Relaxed structures from a DFT study of one NH3 molecule in amorphous sp²-bonded BN

They can include metastable forms, forms that only their symmetry keeps from distorting, and reference structures, such as a clean host or a free molecule. Many lattices were held, and may come from another functional. Learned potentials proposed many of the starting structures, and made any amorphous part.

A cell of the film with one added NH3 (66 B, 3 H and 67 N atoms), relaxed in r2SCAN+rVV10:
136
Lattice="10.9552 0.1116 -0.0539 0.1115 10.958 -0.0725 -0.0525 -0.0723 10.4392" pbc="T T T"
B 2.28 9.911 -0.014
N 8.068 5.527 0.134
B 9.68 10.298 0.085
B 3.857 1.919 0.165
B 4.741 6.727 0.246
B 8.631 6.925 0.194
B 5.718 0.112 0.368
N 9.962 0.762 0.371
N 3.272 6.932 0.405
N 10.077 7.124 0.546
N 6.64 3.453 0.615
B 6.783 5.003 0.573
B 0.404 0.577 0.659
H 9.462 3.435 0.761
N 5.599 5.831 1.071
B 10.811 8.194 1.158
N 7.722 1.26 1.348
N 10.093 9.496 1.272
N 2.668 10.034 1.368
B 9.172 1.185 1.488
N 3.237 1.64 1.456
B 2.398 6.931 1.53
B 7.347 2.697 1.621
N 1.257 7.974 1.606
B 2.373 0.535 1.719
N 5.905 10.833 1.774
N 0.96 0.886 1.932
B 7.212 0.083 2.052
B 1.832 9.222 2.205
B 5.271 5.695 2.511
B 3.125 2.502 2.613
B 9.579 9.727 2.608
N 2.796 6.178 2.665
N 8.147 10.112 2.739
N 9.685 1.46 2.795
N 7.973 3.198 2.849
N 2.222 3.664 2.765
B 3.134 4.783 2.766
B 5.296 10.219 2.925
B 0.16 1.418 2.965
N 4.535 4.522 2.98
B 7.411 9.027 3.35
N 5.816 6.674 3.459
N 6 9.112 3.502
B 8.64 2.128 3.62
N 1.75 9.575 3.632
N 4.028 2.279 3.74
B 5.18 7.955 3.696
N 4.086 10.685 3.674
B 4.919 3.426 3.813
B 1.205 3.52 3.781
B 7.342 4.078 3.839
B 7.238 6.627 3.769
N 8.083 7.823 3.777
N 10.253 9.096 3.784
B 2.812 7.03 3.851
N 3.76 8.165 3.949
B 3.22 9.534 3.921
B 9.528 7.878 4.04
N 0.677 2.179 4.072
N 7.865 5.382 4.145
B 4.432 1.031 4.27
N 6.207 3.356 4.448
B 0.642 9.162 4.443
B 0.553 6.034 4.494
N 10.152 6.627 4.452
N 0.677 4.58 4.611
N 1.763 6.841 4.734
B 6.616 2.063 4.94
N 8.091 1.784 4.957
B 8.963 5.865 4.996
N 5.574 1.069 5.242
B 0.129 1.918 5.348
N 10.278 0.896 5.757
N 0.906 8.811 5.882
B 8.849 1.049 5.998
B 0.438 4.231 5.979
B 1.721 7.606 5.971
N 0.427 2.87 6.357
N 8.832 6.065 6.383
B 5.211 1.091 6.643
B 10.171 6.406 6.908
B 10.867 8.93 6.924
B 10.856 0.39 6.977
N 0.111 5.129 7.054
N 4.341 2.113 7.25
N 2.158 6.941 7.207
N 8.327 0.64 7.362
B 3.231 5.884 7.429
N 4.538 6.478 7.395
B 4.474 3.59 7.463
N 5.783 4.245 7.525
B 8.022 5.68 7.512
N 10.637 7.6 7.48
N 10.382 10.135 7.455
N 5.893 0.239 7.635
B 5.727 5.7 7.593
B 0.73 2.452 7.666
N 3.235 4.397 7.79
N 0.784 1.047 7.853
N 4.654 9.101 7.885
B 7.052 1.073 7.982
N 6.92 6.488 7.999
B 7.023 3.637 8.112
B 1.01 7.043 8.071
B 9.134 10.558 8.075
N 8.193 4.411 8.215
B 4.742 7.7 8.24
N 3.03 0.142 8.423
B 3.638 1.496 8.353
B 0.159 4.612 8.367
B 5.68 10.088 8.352
B 3.453 9.68 8.46
N 6.904 2.301 8.745
N 0.981 3.457 8.715
B 2.438 3.539 8.726
B 1.626 0.399 8.818
N 10.25 5.318 9.313
B 6.656 7.128 9.272
N 3.163 2.439 9.413
N 2.63 8.896 9.393
N 8.799 9.937 9.388
N 1.151 6.794 9.47
B 8.925 4.637 9.577
N 5.25 7.31 9.559
N 6.301 10.032 9.744
B 7.568 9.241 9.811
H 8.72 2.479 9.943
H 10.292 3.002 9.855
B 2.368 7.522 9.867
B 6.174 2.348 10.004
B 10.836 6.384 9.998
N 1.332 10.887 10.009
N 7.655 7.822 10.112
N 9.348 3.253 10.183
N 5.145 1.342 10.318

A cell of the film with one added NH3 (66 B, 3 H and 67 N atoms), relaxed in r2SCAN+rVV10:
136
Lattice="10.9552 0.1116 -0.0539 0.1115 10.958 -0.0725 -0.0525 -0.0723 10.4392" pbc="T T T"
B 2.242 9.888 -0.039
B 3.882 1.864 0.148
B 9.714 10.344 0.079
N 8.079 5.528 0.158
B 8.653 6.938 0.245
N 9.978 0.825 0.333
B 4.742 6.716 0.257
B 5.748 0.105 0.369
N 3.274 6.898 0.395
B 0.418 0.634 0.631
N 6.693 3.449 0.581
B 6.773 4.978 0.564
N 10.097 7.104 0.56
N 5.603 5.802 1.052
B 10.841 8.194 1.147
N 7.75 1.259 1.348
N 10.147 9.517 1.251
N 2.63 10.001 1.346
N 3.243 1.581 1.411
B 9.21 1.253 1.457
B 2.419 6.88 1.536
B 7.41 2.703 1.592
N 1.273 7.922 1.614
B 2.355 0.51 1.685
N 5.927 10.833 1.769
N 0.969 0.9 1.916
B 7.24 0.086 2.042
B 1.835 9.183 2.207
B 5.269 5.653 2.491
B 3.161 2.448 2.571
N 2.861 6.115 2.649
B 9.603 9.714 2.587
B 3.163 4.69 2.719
N 8.164 10.082 2.705
N 9.724 1.498 2.78
N 7.977 3.185 2.846
N 2.252 3.588 2.793
N 4.582 4.447 2.922
B 5.301 10.17 2.882
B 0.204 1.429 2.984
B 7.414 8.991 3.292
N 5.811 6.624 3.445
N 5.996 9.053 3.431
B 8.66 2.116 3.606
N 4.161 2.18 3.609
N 1.758 9.51 3.643
B 5.009 3.34 3.719
B 7.236 6.596 3.739
N 8.078 7.793 3.739
B 5.175 7.903 3.674
N 4.097 10.612 3.657
B 7.357 4.05 3.837
B 2.812 6.943 3.85
N 10.258 9.055 3.757
B 3.228 9.465 3.928
B 9.515 7.856 4.037
N 3.757 8.094 3.967
B 1.443 3.418 4.099
N 7.863 5.36 4.128
B 4.493 0.949 4.216
N 0.765 2.046 4.16
B 0.64 9.086 4.439
N 6.236 3.32 4.464
B 0.481 5.929 4.51
N 10.116 6.626 4.515
N 0.465 4.493 4.632
N 1.752 6.699 4.718
N 8.103 1.732 4.943
B 6.641 2.019 4.94
B 8.916 5.866 5.007
H 3.303 4.173 5.072
N 5.588 1.022 5.243
B 0.061 1.8 5.344
N 2.595 3.47 5.306
H 3.103 2.603 5.471
N 10.249 0.731 5.697
N 0.878 8.674 5.878
B 8.839 0.953 5.97
B 0.106 4.149 5.98
B 1.68 7.463 5.962
H 2.247 3.765 6.217
N 0.116 2.791 6.377
N 8.723 6.076 6.39
B 5.233 1.052 6.645
B 10.852 0.273 6.918
B 10.072 6.355 6.946
B 10.852 8.832 6.938
N 10.862 5.139 7.066
N 2.094 6.801 7.217
N 8.33 0.574 7.342
N 4.363 2.085 7.267
N 10.379 10.046 7.448
B 7.968 5.682 7.535
B 3.211 5.826 7.514
N 4.503 6.446 7.49
N 10.6 7.514 7.535
N 5.903 0.204 7.639
B 0.603 2.364 7.642
B 4.501 3.55 7.561
N 5.793 4.231 7.595
B 5.703 5.684 7.679
N 0.796 0.96 7.757
N 3.255 4.35 7.898
N 4.656 9.073 7.901
B 7.076 1.035 7.974
N 6.892 6.479 8.069
B 0.966 6.918 8.099
B 9.142 10.512 8.069
B 7.038 3.612 8.155
B 3.636 1.435 8.344
N 8.201 4.409 8.282
B 4.737 7.691 8.291
N 3.027 0.088 8.384
B 0.084 4.477 8.412
B 3.434 9.632 8.447
B 5.687 10.063 8.365
N 0.97 3.36 8.65
N 6.931 2.268 8.72
B 1.62 0.363 8.77
B 2.41 3.447 8.753
B 6.657 7.148 9.331
N 3.144 2.352 9.409
N 2.573 8.848 9.365
N 8.82 9.935 9.402
B 8.857 4.839 9.543
N 10.26 5.125 9.475
N 1.145 6.671 9.502
N 5.26 7.347 9.61
N 6.32 10.014 9.747
B 7.595 9.246 9.836
B 2.343 7.472 9.869
B 6.229 2.32 9.992
N 1.334 10.898 9.983
B 10.86 6.272 10.089
N 7.675 7.825 10.164
N 5.184 1.332 10.31

A cell of the film with one added NH3 (66 B, 3 H and 67 N atoms), relaxed in r2SCAN+rVV10:
136
Lattice="10.9552 0.1116 -0.0539 0.1115 10.958 -0.0725 -0.0525 -0.0723 10.4392" pbc="T T T"
B 2.28 9.923 0.005
N 8.069 5.584 0.139
B 9.687 10.402 0.071
B 3.884 1.961 0.174
B 4.739 6.761 0.232
B 8.64 7 0.225
N 9.98 0.872 0.317
B 5.735 0.159 0.378
N 3.27 6.951 0.392
N 6.676 3.508 0.575
B 6.765 5.034 0.554
N 10.088 7.182 0.554
B 0.412 0.643 0.65
N 5.599 5.862 1.051
B 10.836 8.273 1.141
N 10.133 9.583 1.249
N 7.74 1.32 1.318
B 9.196 1.302 1.427
N 2.692 10.078 1.378
N 3.253 1.69 1.463
B 2.417 6.973 1.535
B 7.404 2.762 1.577
N 1.276 8.023 1.606
B 2.376 0.592 1.702
N 5.944 10.89 1.781
N 0.97 0.938 1.922
B 7.255 0.153 2.044
B 1.863 9.267 2.216
B 5.292 5.732 2.5
B 3.134 2.56 2.62
B 9.624 9.8 2.594
N 2.843 6.237 2.668
N 8.19 10.17 2.727
N 9.698 1.526 2.754
N 7.984 3.251 2.824
N 2.247 3.736 2.77
B 3.164 4.834 2.767
B 0.167 1.523 2.933
B 5.345 10.255 2.918
N 4.567 4.563 2.979
B 7.46 9.077 3.325
N 5.863 6.715 3.424
N 6.049 9.149 3.487
B 8.676 2.195 3.594
N 4.061 2.319 3.74
B 7.286 6.669 3.727
N 8.129 7.865 3.74
B 5.234 7.99 3.683
N 1.796 9.6 3.653
N 4.137 10.714 3.672
B 4.955 3.469 3.813
B 1.204 3.591 3.785
B 7.369 4.121 3.816
N 10.296 9.134 3.764
B 2.853 7.072 3.862
B 3.284 9.549 3.917
N 0.668 2.285 4.025
B 9.566 7.918 4.025
N 3.816 8.194 3.958
N 7.905 5.426 4.107
B 4.503 1.067 4.246
N 6.241 3.405 4.45
B 0.582 6.072 4.531
N 10.18 6.671 4.471
B 0.668 9.175 4.456
H 1.997 0.356 4.68
N 0.724 4.635 4.682
N 1.796 6.898 4.737
N 8.14 1.848 4.939
B 6.67 2.115 4.936
B 8.982 5.9 4.979
N 5.623 1.113 5.24
B 0.476 1.783 5.404
N 1.922 0.904 5.54
H 2.642 1.63 5.545
N 10.322 0.93 5.797
N 0.907 8.828 5.909
B 8.909 1.117 5.977
B 0.457 4.226 6.032
B 1.729 7.627 5.993
H 2.115 0.291 6.338
N 0.569 2.877 6.398
N 8.813 6.07 6.368
B 5.24 1.123 6.639
B 10.148 6.39 6.924
B 10.847 8.938 6.948
B 10.795 0.424 7.053
N 0.054 5.103 7.129
N 4.343 2.138 7.237
N 2.139 6.929 7.222
N 8.329 0.674 7.339
B 3.235 5.898 7.436
N 4.535 6.516 7.385
B 4.484 3.62 7.464
N 5.794 4.288 7.519
B 8.007 5.716 7.496
N 10.621 7.586 7.488
N 10.352 10.132 7.484
N 5.898 0.264 7.639
B 5.725 5.744 7.583
B 0.743 2.483 7.73
N 3.255 4.425 7.803
N 4.631 9.141 7.887
N 0.69 1.081 7.968
B 7.067 1.111 7.964
N 6.921 6.531 7.997
B 7.017 3.674 8.127
B 0.984 6.995 8.079
B 9.101 10.595 8.075
B 4.731 7.738 8.234
N 8.197 4.45 8.262
N 2.991 0.174 8.405
B 3.644 1.525 8.358
B 0.138 4.571 8.439
B 5.668 10.125 8.362
B 3.426 9.707 8.464
N 6.89 2.339 8.709
B 2.453 3.57 8.748
N 1.016 3.485 8.787
B 1.59 0.426 8.855
B 6.658 7.174 9.272
N 3.201 2.47 9.415
N 10.237 5.232 9.437
N 2.605 8.909 9.393
N 8.771 10.008 9.408
B 8.846 4.903 9.517
N 1.137 6.759 9.489
N 5.252 7.351 9.551
B 7.558 9.296 9.826
N 6.279 10.057 9.755
B 2.35 7.53 9.86
B 6.205 2.379 9.986
N 1.335 10.89 10.036
B 10.845 6.366 10.066
N 7.656 7.868 10.123
N 5.168 1.381 10.323

A cell of the film with one added NH3 (66 B, 3 H and 67 N atoms), relaxed in r2SCAN+rVV10:
136
Lattice="10.8452 0.2062 -0.0122 0.2051 10.6247 0.0853 -0.0116 0.0853 10.9186" pbc="T T T"
N 4.715 0.286 0.104
N 6.748 1.661 0.138
B 10.393 2.679 0.246
N 2.486 3.767 0.271
B 3.379 4.922 0.385
N 10.804 1.317 0.602
B 1.013 7.751 0.624
B 1.387 1.169 0.89
N 10.543 7.488 0.904
B 10.14 10.775 0.911
B 5.655 5.652 1.011
N 8.859 4.995 1.056
B 3.188 8.928 1.143
N 0.092 3.506 1.171
N 4.447 4.934 1.349
B 1.485 3.712 1.373
B 6.948 1.253 1.506
N 1.976 8.233 1.622
B 5.005 10.547 1.554
B 10.017 4.594 1.831
B 8.1 6.014 1.811
N 6.663 5.939 2.029
N 4.098 9.548 2.074
N 2.008 1.228 2.196
B 10.021 7.627 2.225
N 5.811 0.647 2.255
N 8.126 1.711 2.282
N 9.752 10.354 2.287
B 2.879 2.409 2.479
B 4.537 4.101 2.546
N 2.142 3.715 2.635
N 4.252 2.623 2.652
N 8.855 6.932 2.692
B 8.919 0.736 2.998
B 5.445 1.843 2.954
B 1.522 7.901 3.004
N 10.253 4.984 3.232
N 10.915 8.31 3.182
B 10.751 9.722 3.15
B 7.78 2.643 3.331
B 1.787 0.412 3.368
B 6.247 5.715 3.433
B 3.947 9.676 3.542
N 5.311 4.64 3.607
B 9.526 6.133 3.732
N 6.421 2.55 3.763
B 1.731 3.954 4.002
N 0.751 10.431 3.985
N 3.03 0.128 4.072
B 10.194 3.735 4.055
N 2.268 7.337 4.067
N 8.855 3.213 4.202
B 3.692 7.447 4.444
N 4.453 8.686 4.43
N 9.133 0.811 4.498
B 5.779 3.611 4.531
N 0.662 3.1 4.611
N 2.449 4.972 4.677
N 6.759 6.324 4.7
B 10.524 0.647 4.881
B 1.697 6.221 4.881
B 8.674 2.096 5.176
N 9.326 6.319 5.159
N 4.325 6.418 5.182
B 3.258 0.534 5.435
B 7.955 5.924 5.441
B 1.182 2.056 5.458
B 5.664 6.887 5.485
B 3.47 5.355 5.623
N 2.607 1.799 5.806
B 4.831 9.062 5.807
N 5.777 3.587 5.968
H 8.46 10.459 6.013
N 0.196 1.158 6.089
N 0.883 6.146 6.099
B 10.3 6.227 6.234
B 7.228 3.675 6.341
N 8.003 2.394 6.373
N 5.677 8.049 6.449
N 4.343 10.337 6.365
N 7.767 4.987 6.57
B 5.24 2.456 6.755
N 3.149 5.261 7.046
N 8.307 10.529 7.032
N 5.917 1.24 7.074
B 1.778 5.726 7.246
B 7.424 1.334 7.302
B 2.775 2.091 7.259
H 7.787 9.699 7.335
B 4.939 0.192 7.442
B 0.353 1.282 7.516
H 9.23 10.535 7.491
N 4.027 2.647 7.624
N 9.758 6.001 7.574
B 8.377 5.56 7.736
B 4.268 5.552 7.94
B 5.549 7.762 7.889
N 1.656 1.69 8.095
N 10.153 1.25 8.543
N 4.526 6.928 8.461
N 5.22 4.613 8.554
N 1.235 5.88 8.576
B 10.641 5.987 8.694
N 7.758 1.827 8.753
B 4.601 3.321 8.8
N 6.648 8.233 8.764
N 5.108 10.133 8.819
N 7.534 5.901 8.896
B 9.111 2.228 9.094
B 6.438 9.56 9.215
B 6.23 5.463 9.333
B 7.642 7.354 9.316
B 1.726 0.994 9.379
N 1.318 10.255 9.505
B 10.743 10.827 9.556
B 1.939 6.542 9.678
B 7.313 1.092 9.898
B 4.454 6.588 9.914
N 7.499 10.208 9.909
N 10.047 5.833 10.014
B 2.01 9.09 9.957
N 4.448 2.668 10.103
N 9.506 3.243 10.124
N 1.319 7.803 10.101
N 8.696 7.967 10.11
B 4.354 10.13 10.122
B 8.658 9.431 10.25
N 3.178 6.104 10.375
N 5.708 6.193 10.536
N 2.194 1.515 10.621
B 3.041 2.691 10.607
B 9.354 4.726 10.577
B 9.774 7.138 10.644
N 3.341 9.21 10.591
N 9.837 10.224 10.6
B 5.284 1.649 10.681

A cell of the film with one added NH3 (66 B, 3 H and 67 N atoms), relaxed in r2SCAN+rVV10:
136
Lattice="10.8452 0.2062 -0.0122 0.2051 10.6247 0.0853 -0.0116 0.0853 10.9186" pbc="T T T"
N 4.747 0.26 0.101
N 6.78 1.63 0.136
B 10.411 2.677 0.245
N 2.489 3.755 0.266
B 3.377 4.912 0.362
N 10.814 1.316 0.584
B 1.02 7.745 0.613
B 1.392 1.156 0.912
N 10.555 7.468 0.891
B 10.145 10.78 0.934
N 8.863 4.986 1.04
B 5.651 5.645 0.987
B 3.19 8.936 1.142
N 0.098 3.505 1.169
N 4.443 4.926 1.323
B 1.492 3.702 1.377
B 6.971 1.241 1.526
N 1.971 8.243 1.613
B 5.013 10.542 1.558
B 10.016 4.585 1.827
B 8.097 6.007 1.786
N 6.661 5.934 1.997
N 4.078 9.572 2.083
N 1.97 1.221 2.228
B 10.018 7.621 2.206
N 5.819 0.645 2.256
N 8.134 1.73 2.298
N 9.776 10.394 2.313
B 2.862 2.387 2.497
B 4.522 4.095 2.522
N 4.24 2.612 2.636
N 2.139 3.707 2.644
N 8.848 6.927 2.666
B 5.435 1.837 2.951
B 1.506 7.911 2.995
B 8.957 0.783 3.059
N 10.24 4.978 3.229
N 10.896 8.302 3.172
B 10.762 9.733 3.158
B 7.762 2.65 3.346
B 1.716 0.416 3.419
B 6.235 5.732 3.397
N 5.299 4.653 3.576
B 3.913 9.706 3.554
B 9.52 6.135 3.71
N 6.396 2.548 3.765
B 1.704 3.929 4.008
N 0.753 10.364 4.05
N 3.007 0.159 4.09
B 10.164 3.728 4.06
N 2.252 7.333 4.054
N 8.804 3.255 4.223
B 3.67 7.459 4.441
N 4.417 8.706 4.436
N 9.119 0.859 4.535
B 5.761 3.629 4.497
N 0.627 3.079 4.61
N 2.431 4.957 4.674
N 6.737 6.37 4.65
B 1.689 6.208 4.858
B 10.435 0.356 5.138
N 9.321 6.36 5.138
B 8.661 2.108 5.194
N 4.304 6.423 5.171
B 3.26 0.569 5.441
B 7.932 5.997 5.403
B 1.129 2.03 5.473
B 5.642 6.906 5.457
H 9.939 8.867 5.461
B 3.462 5.346 5.606
N 2.581 1.818 5.826
B 4.836 9.085 5.8
N 5.755 3.622 5.939
N 0.876 6.146 6.085
N 10.334 9.596 6.071
N 0.2 1.142 6.158
B 10.293 6.211 6.216
B 7.212 3.777 6.293
N 8.02 2.515 6.417
N 5.666 8.056 6.429
N 4.379 10.38 6.358
N 7.707 5.095 6.544
H 0.345 9.003 6.492
B 5.242 2.476 6.704
H 9.667 9.781 6.825
N 5.978 1.256 7.043
N 3.149 5.238 7.035
B 1.781 5.711 7.231
B 2.779 2.089 7.271
B 4.98 0.209 7.437
B 7.318 1.694 7.42
B 0.38 1.279 7.562
N 4.065 2.609 7.618
N 9.758 5.973 7.556
B 8.368 5.579 7.722
B 4.275 5.533 7.923
B 5.567 7.751 7.864
N 1.684 1.706 8.141
N 4.541 6.911 8.433
N 5.231 4.594 8.544
N 10.174 1.234 8.582
N 1.234 5.876 8.557
B 10.645 5.966 8.678
N 6.666 8.213 8.74
N 7.786 1.811 8.769
B 4.62 3.299 8.799
N 5.156 10.152 8.807
N 7.545 5.883 8.902
B 9.171 2.217 9.1
B 6.489 9.55 9.161
B 6.234 5.457 9.323
B 7.653 7.342 9.305
B 1.756 0.985 9.409
N 1.343 10.244 9.515
B 10.762 10.814 9.588
B 1.943 6.534 9.661
B 7.33 1.041 9.914
B 4.457 6.58 9.889
N 7.542 10.182 9.883
N 10.06 5.817 9.999
B 2.039 9.078 9.955
N 4.468 2.648 10.106
N 9.524 3.239 10.114
N 1.335 7.795 10.091
N 8.714 7.947 10.097
B 4.392 10.112 10.114
B 8.692 9.406 10.246
N 3.182 6.089 10.344
N 5.705 6.188 10.517
B 3.059 2.673 10.626
B 9.36 4.719 10.568
B 9.786 7.118 10.633
N 3.375 9.19 10.583
N 9.857 10.203 10.628
N 2.227 1.488 10.657
B 5.306 1.626 10.681

A cell of the film with one added NH3 (66 B, 3 H and 67 N atoms), relaxed in r2SCAN+rVV10:
136
Lattice="10.8452 0.2062 -0.0122 0.2051 10.6247 0.0853 -0.0116 0.0853 10.9186" pbc="T T T"
N 4.677 0.393 0.101
N 6.735 1.71 0.12
N 5.134 7.671 0.132
H 6.139 7.832 0.144
B 10.376 2.677 0.193
N 2.468 3.746 0.243
B 3.417 4.856 0.342
N 10.746 1.317 0.575
B 1.015 7.782 0.564
N 10.551 7.497 0.832
B 1.326 1.175 0.855
B 10.083 10.78 0.877
N 8.887 4.98 0.971
B 5.776 5.285 0.982
N 0.094 3.485 1.126
H 4.859 7.423 1.087
B 3.045 9.152 1.127
B 1.482 3.703 1.337
N 4.466 4.801 1.344
B 6.929 1.283 1.497
B 4.968 10.623 1.538
N 1.911 8.359 1.579
B 10.012 4.568 1.777
B 8.115 5.944 1.763
N 6.709 5.729 2.037
N 4.029 9.653 2.049
N 5.808 0.659 2.235
N 1.941 1.215 2.167
B 10.007 7.622 2.151
N 8.106 1.732 2.264
N 9.682 10.351 2.254
B 2.831 2.372 2.482
N 2.14 3.712 2.61
B 4.458 4.05 2.583
N 8.841 6.917 2.604
N 4.196 2.562 2.728
B 8.861 0.727 2.994
B 5.424 1.825 2.974
B 1.481 7.957 2.954
N 10.872 8.305 3.13
B 10.677 9.715 3.116
N 10.207 4.962 3.182
B 7.766 2.646 3.33
B 1.697 0.41 3.351
B 6.233 5.646 3.424
B 3.899 9.73 3.522
N 5.244 4.616 3.625
B 9.516 6.139 3.666
N 6.405 2.544 3.757
B 10.164 3.732 4.036
B 1.719 3.974 3.972
N 2.26 7.379 3.982
N 0.67 10.42 3.959
N 2.936 0.128 4.068
N 8.835 3.193 4.216
B 3.688 7.496 4.354
N 4.452 8.739 4.379
N 9.053 0.785 4.499
B 5.753 3.602 4.511
N 0.642 3.125 4.581
N 2.437 5.005 4.631
N 6.746 6.325 4.652
B 1.71 6.27 4.823
B 10.439 0.625 4.867
N 9.349 6.368 5.091
N 4.319 6.458 5.063
B 8.635 2.063 5.191
B 3.206 0.539 5.418
B 1.135 2.065 5.416
B 7.976 5.965 5.371
B 5.651 6.904 5.423
B 3.484 5.401 5.549
N 2.556 1.804 5.772
B 4.817 9.074 5.775
N 5.779 3.596 5.941
N 0.141 1.176 6.038
N 0.924 6.22 6.053
B 10.342 6.274 6.166
B 7.232 3.731 6.282
N 4.326 10.359 6.338
N 7.997 2.441 6.406
N 5.619 8.034 6.416
N 7.814 5.011 6.474
B 5.209 2.468 6.682
N 5.922 1.236 7.027
N 3.213 5.336 6.985
B 2.722 2.093 7.212
B 1.834 5.784 7.199
B 4.92 0.203 7.415
B 7.271 1.644 7.407
B 0.29 1.296 7.458
N 9.826 6.008 7.502
N 4 2.617 7.554
B 8.444 5.579 7.641
B 4.338 5.548 7.909
B 5.58 7.72 7.858
N 1.592 1.716 8.045
N 5.29 4.538 8.397
N 10.089 1.264 8.481
N 1.305 5.899 8.536
N 4.68 6.85 8.528
B 10.708 5.998 8.633
B 4.583 3.317 8.713
N 6.661 8.245 8.712
N 7.723 1.791 8.761
N 7.587 5.898 8.763
N 5.087 10.194 8.82
B 9.11 2.234 9.05
B 6.332 5.273 9.22
B 7.675 7.342 9.2
B 6.424 9.574 9.161
B 1.627 1.012 9.323
N 1.218 10.264 9.409
B 10.65 10.819 9.464
B 2.06 6.522 9.659
B 7.265 1.06 9.923
N 10.091 5.835 9.944
B 1.942 9.143 9.888
N 7.449 10.188 9.937
N 4.404 2.692 10.027
N 8.702 7.954 10.041
N 9.506 3.255 10.053
B 4.706 6.573 10.068
N 1.405 7.796 10.067
B 4.267 10.324 10.082
B 8.63 9.414 10.214
N 3.282 6.035 10.356
B 2.987 2.686 10.542
B 9.377 4.74 10.498
N 5.903 5.656 10.508
N 2.112 1.528 10.563
B 9.791 7.132 10.573
N 3.199 9.472 10.576
N 9.783 10.237 10.556
B 5.266 1.737 10.659
H 4.572 8.58 10.809

A cell of the film with one added NH3 (66 B, 3 H and 67 N atoms), relaxed in r2SCAN+rVV10:
136
Lattice="10.8452 0.2062 -0.0122 0.2051 10.6247 0.0853 -0.0116 0.0853 10.9186" pbc="T T T"
N 4.864 0.134 0.156
N 6.836 1.561 0.238
B 10.314 2.829 0.151
N 2.526 3.671 0.333
B 3.412 4.824 0.436
N 10.695 1.459 0.63
B 1.054 7.762 0.725
B 9.887 0.256 0.917
N 8.798 5.178 0.928
B 5.652 5.731 0.932
B 1.27 1.238 0.985
N 10.888 3.849 1.035
N 10.621 7.465 1.017
B 3.153 9.033 1.22
N 4.537 4.881 1.327
B 1.416 3.754 1.354
B 6.948 1.258 1.642
B 5.014 10.558 1.635
B 9.923 4.676 1.705
N 1.974 8.318 1.701
B 8.078 6.146 1.766
N 6.637 6.082 1.976
N 4.022 9.673 2.154
N 5.757 0.715 2.341
N 1.901 1.311 2.302
B 10.046 7.671 2.305
N 8.072 1.756 2.449
N 9.768 10.467 2.403
B 2.808 2.499 2.529
N 2.033 3.786 2.632
B 4.638 4.103 2.555
N 8.853 6.987 2.724
N 4.191 2.683 2.769
B 5.364 1.861 3.101
B 1.514 7.985 3.08
B 8.902 0.795 3.155
N 10.102 4.931 3.159
N 10.911 8.383 3.265
B 10.736 9.795 3.267
B 6.334 5.75 3.393
B 1.719 0.514 3.486
B 7.706 2.632 3.521
N 5.451 4.641 3.596
B 3.881 9.811 3.611
B 9.514 6.118 3.716
N 6.34 2.495 3.972
B 1.712 4.021 4.015
B 10.126 3.754 4.079
N 2.298 7.405 4.105
N 0.72 10.487 4.14
N 2.989 0.255 4.164
N 8.799 3.225 4.361
B 3.733 7.55 4.408
N 4.434 8.815 4.443
B 5.773 3.655 4.625
N 2.558 5.006 4.627
N 9.087 0.84 4.663
N 0.634 3.211 4.671
N 6.878 6.319 4.681
B 1.795 6.249 4.897
B 10.475 0.7 5.028
N 4.43 6.506 5.051
N 9.437 6.279 5.174
B 8.648 2.113 5.356
B 5.771 6.962 5.365
B 3.229 0.618 5.532
B 3.601 5.432 5.528
B 8.058 5.934 5.471
B 1.135 2.172 5.554
B 4.895 9.161 5.789
N 2.558 1.863 5.932
N 5.72 3.693 6.094
N 1.028 6.104 6.124
N 0.138 1.3 6.191
B 10.437 6.152 6.238
N 5.82 8.158 6.288
B 7.213 3.784 6.445
N 4.344 10.384 6.43
N 7.956 2.491 6.548
N 7.842 5.048 6.643
B 5.176 2.497 6.857
N 3.404 5.306 6.984
N 5.898 1.262 7.144
B 1.991 5.685 7.264
B 2.725 2.086 7.391
B 4.968 0.165 7.501
B 7.249 1.645 7.524
B 6.169 7.543 7.542
B 0.306 1.313 7.621
B 4.795 5.174 7.628
N 9.926 5.872 7.579
N 3.995 2.578 7.773
B 8.568 5.467 7.809
N 5.773 6.227 7.818
H 3.918 7.06 7.894
N 1.613 1.672 8.222
N 10.104 1.244 8.622
N 1.402 5.891 8.568
N 6.969 8.123 8.604
H 4.479 8.48 8.64
N 5.315 4.335 8.728
B 10.801 5.972 8.708
N 3.905 7.592 8.768
H 2.952 7.942 8.849
N 5.213 9.976 8.836
N 7.719 1.682 8.856
B 4.612 3.168 9.005
B 9.074 2.224 9.127
B 6.218 5.553 9.143
B 6.596 9.409 9.14
N 7.868 5.665 9.183
B 7.862 7.254 9.363
B 1.672 0.965 9.497
N 1.246 10.241 9.602
B 10.668 10.821 9.627
B 1.916 6.48 9.797
B 7.33 0.919 10.018
N 9.392 3.337 10.025
N 10.249 5.863 10.021
B 4.292 6.697 10.027
N 7.52 10.058 9.996
B 1.951 9.114 10.074
N 1.339 7.78 10.192
N 8.791 7.901 10.248
B 4.434 10.059 10.182
N 4.461 2.493 10.274
B 9.032 4.967 10.296
N 5.622 6.331 10.438
B 8.703 9.351 10.376
N 3.126 6.048 10.516
B 3.058 2.555 10.749
B 9.916 7.086 10.734
N 3.314 9.271 10.662
N 9.808 10.246 10.727
N 2.159 1.429 10.754
B 5.367 1.529 10.793
